Relaxed structures: Fm-3m NaBr(110) on P-421m AgYTe2(100)

4 cells of NaBr(110) on 3 of AgYTe2(100), with [1-10] along [01-1]; the film is strained by +4.8% and −3.6% in the plane and −0.5% along its normal. The learned potential PET-MAD placed the film on the substrate, for up to three pairs of terminations. DFT then relaxed up to 6 Å on each side of the interface, with the rest of the substrate held and the rest of the film rigid, and the same atoms of each slab alone.

The interface (21 Ag, 36 Br, 36 Na, 42 Te and 21 Y atoms), relaxed in r2SCAN+rVV10:
156
Lattice="4.6337 7.1244 0 -9.2674 7.1244 0 0 0 57.6" pbc="T T F"
Te -1.112 2.335 7.174
Te -5.745 9.46 7.174
Te -1.112 9.46 7.174
Y -3.44 3.375 8.766
Y 1.193 3.375 8.766
Y -3.44 10.5 8.766
Ag -0.832 0.658 9.294
Ag -5.466 7.782 9.294
Ag -0.832 7.782 9.294
Te -5.755 5.102 10.109
Te -1.122 5.102 10.109
Te -5.755 12.227 10.109
Te -7.971 8.648 11.067
Te -3.337 8.648 11.067
Te 1.296 8.648 11.067
Ag -4.678 3.663 12.425
Ag -0.044 3.663 12.425
Y -5.608 7.074 12.424
Y -0.974 7.074 12.424
Y 3.659 7.074 12.424
Ag -4.678 10.788 12.425
Te -3.31 5.682 13.852
Te 1.324 5.682 13.852
Te -3.31 12.807 13.852
Te -1.324 2.12 14.53
Te -5.958 9.245 14.53
Te -1.324 9.245 14.53
Ag 0 0 15.972
Y -3.696 3.562 15.972
Y 0.937 3.562 15.972
Ag -4.634 7.124 15.972
Ag 0 7.124 15.972
Y -3.696 10.687 15.972
Te -5.958 5.004 17.414
Te -1.324 5.004 17.414
Te -5.958 12.129 17.414
Te -7.944 8.566 18.093
Te -3.31 8.566 18.093
Te 1.324 8.566 18.093
Ag -4.634 3.562 19.535
Ag 0 3.562 19.535
Y -5.571 7.124 19.535
Y -0.937 7.124 19.535
Y 3.696 7.124 19.535
Ag -4.634 10.687 19.535
Te -3.31 5.682 20.977
Te 1.324 5.682 20.977
Te -3.31 12.807 20.977
Te -1.324 2.12 21.655
Te -5.958 9.245 21.655
Te -1.324 9.245 21.655
Ag 0 0 23.097
Y -3.696 3.562 23.097
Y 0.937 3.562 23.097
Ag -4.634 7.124 23.097
Ag 0 7.124 23.097
Y -3.696 10.687 23.097
Te -5.958 5.004 24.539
Te -1.324 5.004 24.539
Te -5.958 12.129 24.539
Te -7.944 8.566 25.217
Te -3.31 8.566 25.217
Te 1.324 8.566 25.217
Ag -4.616 3.563 26.605
Ag -4.683 10.595 26.64
Ag -0.065 3.464 26.691
Y -5.591 7.121 26.66
Y -0.905 7.128 26.677
Y 3.673 7.161 26.66
Te -3.276 5.648 28.024
Te -3.377 12.709 27.997
Te 1.4 5.525 28.058
Te -6.032 9.209 28.836
Te -1.225 9.314 28.765
Te -1.19 2.075 28.992
Ag 4.014 6.595 29.888
Ag -4.937 6.896 29.918
Ag -0.051 7.087 29.852
Y -3.671 10.659 30.205
Y -3.617 3.729 30.348
Y 1.09 3.624 30.496
Te -6.062 5.025 31.6
Te -1.145 5.252 31.568
Te -5.783 12.081 32.039
Br -3.38 8.559 32.056
Br 1.185 8.905 32.308
Br 1.132 1.904 33.25
Na 1.05 6.397 33.435
Na -5.541 7.247 33.593
Na -3.382 10.825 33.787
Na -1.448 3.321 33.884
Br -3.526 5.276 34.342
Na -9.22 7.161 35.705
Na -6.998 10.465 35.704
Br -4.564 8.934 35.824
Br 0.076 5.186 35.862
Br 2.279 8.683 35.946
Br -2.391 12.455 35.886
Na -2.31 6.956 36.056
Na 0.028 10.636 36.07
Br -5.794 12.349 37.848
Na -1.151 3.426 37.947
Na -5.763 7.04 37.926
Br -8.085 8.8 37.885
Br -1.164 8.802 37.936
Na 1.184 6.963 37.983
Na -3.498 10.633 37.974
Br -3.46 5.236 38.124
Br 0.009 5.234 40.04
Na -2.308 7.016 40.04
Br -4.625 8.797 40.04
Br 2.325 8.797 40.04
Na -6.942 10.578 40.04
Na 0.009 10.578 40.04
Br -2.308 12.359 40.04
Na -4.625 14.14 40.04
Na -1.15 3.453 42.113
Br -3.467 5.234 42.113
Na -5.783 7.016 42.113
Na 1.167 7.016 42.113
Br -8.1 8.797 42.113
Br -1.15 8.797 42.113
Na -3.467 10.578 42.113
Br -5.784 12.359 42.113
Br 0.009 5.234 44.186
Na -2.308 7.016 44.186
Br -4.625 8.797 44.186
Br 2.325 8.797 44.186
Na -6.942 10.578 44.186
Na 0.009 10.578 44.186
Br -2.308 12.359 44.186
Na -4.625 14.14 44.186
Na -1.149 3.453 46.228
Na -5.783 7.016 46.228
Na 1.167 7.015 46.228
Na -3.466 10.578 46.228
Br -3.464 5.233 46.273
Br -8.098 8.795 46.273
Br -1.148 8.795 46.273
Br -5.781 12.357 46.273
Br 0.015 5.232 48.298
Br -4.619 8.794 48.298
Br 2.332 8.794 48.298
Br -2.302 12.357 48.298
Na -2.298 7.019 48.427
Na -6.932 10.581 48.427
Na 0.019 10.581 48.427
Na -4.615 14.143 48.427
Na -1.144 3.45 50.207
Na -5.777 7.012 50.207
Na 1.173 7.012 50.207
Na -3.461 10.574 50.207
Br -3.457 5.233 50.443
Br -8.091 8.795 50.443
Br -1.14 8.795 50.443
Br -5.774 12.357 50.443

The strained slab of Fm-3m NaBr(110) alone (36 Br and 36 Na atoms), relaxed in r2SCAN+rVV10:
72
Lattice="4.6337 7.1244 0 -9.2674 7.1244 0 0 0 30.24" pbc="T T F"
Br -3.473 5.21 6.792
Br -8.102 8.777 6.791
Br -1.16 8.774 6.788
Br -5.788 12.341 6.79
Na -1.152 3.435 7.022
Na -5.785 6.994 7.026
Na 1.159 7 7.015
Na -3.478 10.559 7.016
Na -2.314 6.994 8.797
Na -0.007 10.548 8.792
Na -6.947 10.562 8.799
Na -4.631 14.12 8.794
Br 0.006 5.221 8.933
Br -4.631 8.778 8.937
Br 2.32 8.778 8.935
Br -2.317 12.335 8.932
Na -1.163 3.436 11.008
Br -3.475 5.217 10.966
Na -5.792 6.996 11.012
Na 1.161 6.994 11.01
Br -8.109 8.774 10.966
Br -1.154 8.778 10.964
Na -3.472 10.557 11.012
Br -5.79 12.338 10.969
Br -0.001 5.215 13.049
Na -2.318 6.996 13.049
Br -4.635 8.777 13.049
Br 2.316 8.777 13.049
Na -6.952 10.558 13.049
Na -0.001 10.558 13.049
Br -2.318 12.339 13.049
Na -4.635 14.12 13.049
Na -1.16 3.433 15.122
Br -3.476 5.215 15.122
Na -5.793 6.996 15.122
Na 1.157 6.996 15.122
Br -8.11 8.777 15.122
Br -1.16 8.777 15.122
Na -3.476 10.558 15.122
Br -5.793 12.339 15.122
Br -0.001 5.215 17.195
Na -2.318 6.996 17.195
Br -4.635 8.777 17.195
Br 2.316 8.777 17.195
Na -6.952 10.558 17.195
Na -0.001 10.558 17.195
Br -2.318 12.339 17.195
Na -4.635 14.12 17.195
Na -1.159 3.433 19.237
Na -5.793 6.996 19.237
Na 1.158 6.996 19.237
Na -3.476 10.558 19.237
Br -3.474 5.213 19.282
Br -8.108 8.775 19.282
Br -1.157 8.775 19.282
Br -5.791 12.338 19.282
Br 0.005 5.212 21.307
Br -4.629 8.774 21.307
Br 2.322 8.774 21.307
Br -2.312 12.337 21.307
Na -2.308 6.999 21.436
Na -6.942 10.561 21.436
Na 0.009 10.561 21.436
Na -4.625 14.124 21.436
Na -1.154 3.43 23.215
Na -5.787 6.992 23.215
Na 1.163 6.992 23.215
Na -3.47 10.554 23.215
Br -3.467 5.213 23.452
Br -8.101 8.775 23.452
Br -1.15 8.775 23.452
Br -5.784 12.338 23.452
